Relaxed structures: Pm-3m TmTl(100) on Fm-3m Ba2MgWO6(100)

5 cells of TmTl(100) on 2 of Ba2MgWO6(100), with [02-1] along [001]; the film is strained by −2.6% and −2.6% in the plane and +5.7% along its normal. The learned potential PET-MAD placed the film on the substrate, for up to three pairs of terminations. DFT then relaxed up to 6 Å on each side of the interface, with the rest of the substrate held and the rest of the film rigid, and the same atoms of each slab alone.

The interface (20 Ba, 10 Mg, 60 O, 20 Tl, 20 Tm and 10 W atoms), relaxed in r2SCAN+rVV10:
140
Lattice="5.7104 5.7104 0 -5.7104 5.7104 0 0 0 48" pbc="T T F"
O -0.009 5.709 6.74
O 5.702 5.709 6.74
Ba 0.002 2.854 6.923
Ba -2.845 5.715 6.924
Ba 2.865 5.715 6.924
Ba 0.002 8.564 6.923
O -2.854 8.562 6.953
O 2.856 8.562 6.953
Mg 0 0 8.784
Mg 0 5.71 8.784
W -2.855 2.856 8.883
W 2.856 2.856 8.883
O -4.214 4.214 8.877
O -1.493 4.213 8.876
O 1.496 4.214 8.877
O -4.214 7.205 8.878
O -1.496 7.203 8.88
O 1.496 7.205 8.878
O 4.215 7.203 8.88
O -1.493 9.924 8.876
O -2.854 2.855 10.815
O 2.856 2.855 10.815
Ba 0 2.856 10.911
Ba -2.854 5.713 10.911
Ba 2.857 5.713 10.911
Ba 0 8.567 10.911
O 0.001 5.708 11.003
O 0.001 11.418 11.003
W 0 0 12.925
O -1.365 1.365 12.925
O 1.365 1.365 12.925
Mg -2.855 2.855 12.925
Mg 2.855 2.855 12.925
O -4.346 4.346 12.925
O -1.365 4.346 12.925
O 1.365 4.346 12.925
O 4.346 4.346 12.925
W 0 5.71 12.925
O -1.365 7.075 12.925
O 1.365 7.075 12.925
O 0 0 14.855
Ba 0 2.855 14.944
Ba -2.855 5.71 14.944
O 0 5.71 14.855
Ba 2.855 5.71 14.944
Ba 0 8.566 14.944
O -2.855 2.855 15.033
O 2.855 2.855 15.033
Mg 0 0 16.963
O -1.49 1.49 16.963
O 1.49 1.49 16.963
W -2.855 2.855 16.963
W 2.855 2.855 16.963
O -4.22 4.22 16.963
O -1.49 4.22 16.963
O 1.49 4.22 16.963
O 4.22 4.22 16.963
Mg 0 5.71 16.963
O -1.49 7.201 16.963
O 1.49 7.201 16.963
O -2.855 2.855 18.893
O 2.855 2.855 18.893
Ba 0 2.855 18.982
Ba -2.855 5.71 18.982
Ba 2.855 5.71 18.982
Ba 0 8.566 18.982
O 0 0 19.071
O 0 5.71 19.071
W 0.001 0 20.992
O -1.367 1.367 21.037
O 1.362 1.361 20.998
O -4.341 4.342 21.036
O -1.367 4.341 21.036
O 1.363 4.349 20.997
W 0.001 5.709 20.991
O -1.36 7.071 21
O 1.369 7.078 21.036
O -1.36 10.059 20.998
Mg -2.854 2.854 21.07
Mg 2.856 2.855 21.073
O -5.709 5.71 22.934
O 0.003 5.707 22.933
Ba 0.047 2.852 23.002
Ba 2.855 5.663 23.002
Ba -2.851 5.756 22.999
Ba -0.046 8.567 22.999
O 2.857 2.856 23.165
O 2.858 8.562 23.415
Mg -5.707 5.709 24.919
Mg 0.003 5.707 24.917
O 1.388 1.408 25.197
O 1.41 4.322 25.204
O -1.407 7.093 25.191
O -1.383 10.011 25.199
O -1.363 1.407 25.36
W -2.851 2.852 25.437
O -1.404 4.339 25.353
O 1.412 7.072 25.353
W -2.853 8.563 25.424
O 1.371 10.01 25.354
Tm 0.045 2.888 26.431
Tm -2.884 5.75 26.42
Tm 2.891 5.668 26.427
Tm -0.037 8.527 26.417
Tm -2.835 8.551 28.312
Tl -2.848 2.852 28.5
Tl 0.425 1.416 29.085
Tl 1.461 5.288 29.1
Tl -1.409 6.094 29.073
Tl -0.38 9.965 29.089
Tm -0.541 3.78 30.903
Tm -3.776 5.135 30.906
Tm 3.825 6.25 30.906
Tm 0.577 7.601 30.91
Tm -2.834 8.543 31.21
Tl 0.593 1.692 32.953
Tl -2.833 2.834 32.953
Tl 1.736 5.119 32.953
Tl -1.691 6.261 32.953
Tl -0.549 9.687 32.953
Tm -0.549 3.976 34.912
Tm -3.975 5.119 34.912
Tm 4.02 6.261 34.912
Tm 0.593 7.403 34.912
Tm -2.833 8.545 34.912
Tl 0.596 1.697 36.953
Tl -2.83 2.839 36.953
Tl 1.738 5.123 36.953
Tl -1.688 6.265 36.953
Tl -0.546 9.691 36.953
Tm -0.549 3.977 38.925
Tm -3.975 5.119 38.925
Tm 4.019 6.261 38.925
Tm 0.593 7.403 38.925
Tm -2.833 8.546 38.925
Tl 0.594 1.691 40.789
Tl -2.832 2.833 40.789
Tl 1.736 5.117 40.789
Tl -1.69 6.26 40.789
Tl -0.548 9.686 40.789

The strained slab of Pm-3m TmTl(100) alone (20 Tl and 20 Tm atoms), relaxed in r2SCAN+rVV10:
40
Lattice="5.7104 5.7104 0 -5.7104 5.7104 0 0 0 28" pbc="T T F"
Tm -0.502 3.933 7.384
Tm -3.926 5.081 7.384
Tm 4.06 6.218 7.383
Tm 0.634 7.366 7.382
Tm -2.789 8.506 7.388
Tl 0.636 1.651 9.231
Tl -2.788 2.795 9.23
Tl 1.778 5.084 9.231
Tl -1.643 6.22 9.231
Tl -0.5 9.651 9.23
Tm -0.502 3.937 11.185
Tm -3.928 5.081 11.185
Tm 4.064 6.221 11.185
Tm 0.637 7.366 11.186
Tm -2.788 8.507 11.181
Tl 0.639 1.654 13.133
Tl -2.787 2.796 13.133
Tl 1.781 5.08 13.133
Tl -1.645 6.222 13.133
Tl -0.503 9.648 13.133
Tm -0.503 3.938 15.092
Tm -3.929 5.08 15.092
Tm 4.066 6.222 15.092
Tm 0.639 7.364 15.092
Tm -2.787 8.506 15.092
Tl 0.642 1.658 17.133
Tl -2.784 2.8 17.133
Tl 1.784 5.084 17.133
Tl -1.642 6.226 17.133
Tl -0.5 9.652 17.133
Tm -0.503 3.938 19.105
Tm -3.929 5.081 19.105
Tm 4.065 6.223 19.105
Tm 0.639 7.365 19.105
Tm -2.787 8.507 19.105
Tl 0.64 1.653 20.969
Tl -2.786 2.795 20.969
Tl 1.782 5.079 20.969
Tl -1.644 6.221 20.969
Tl -0.502 9.647 20.969
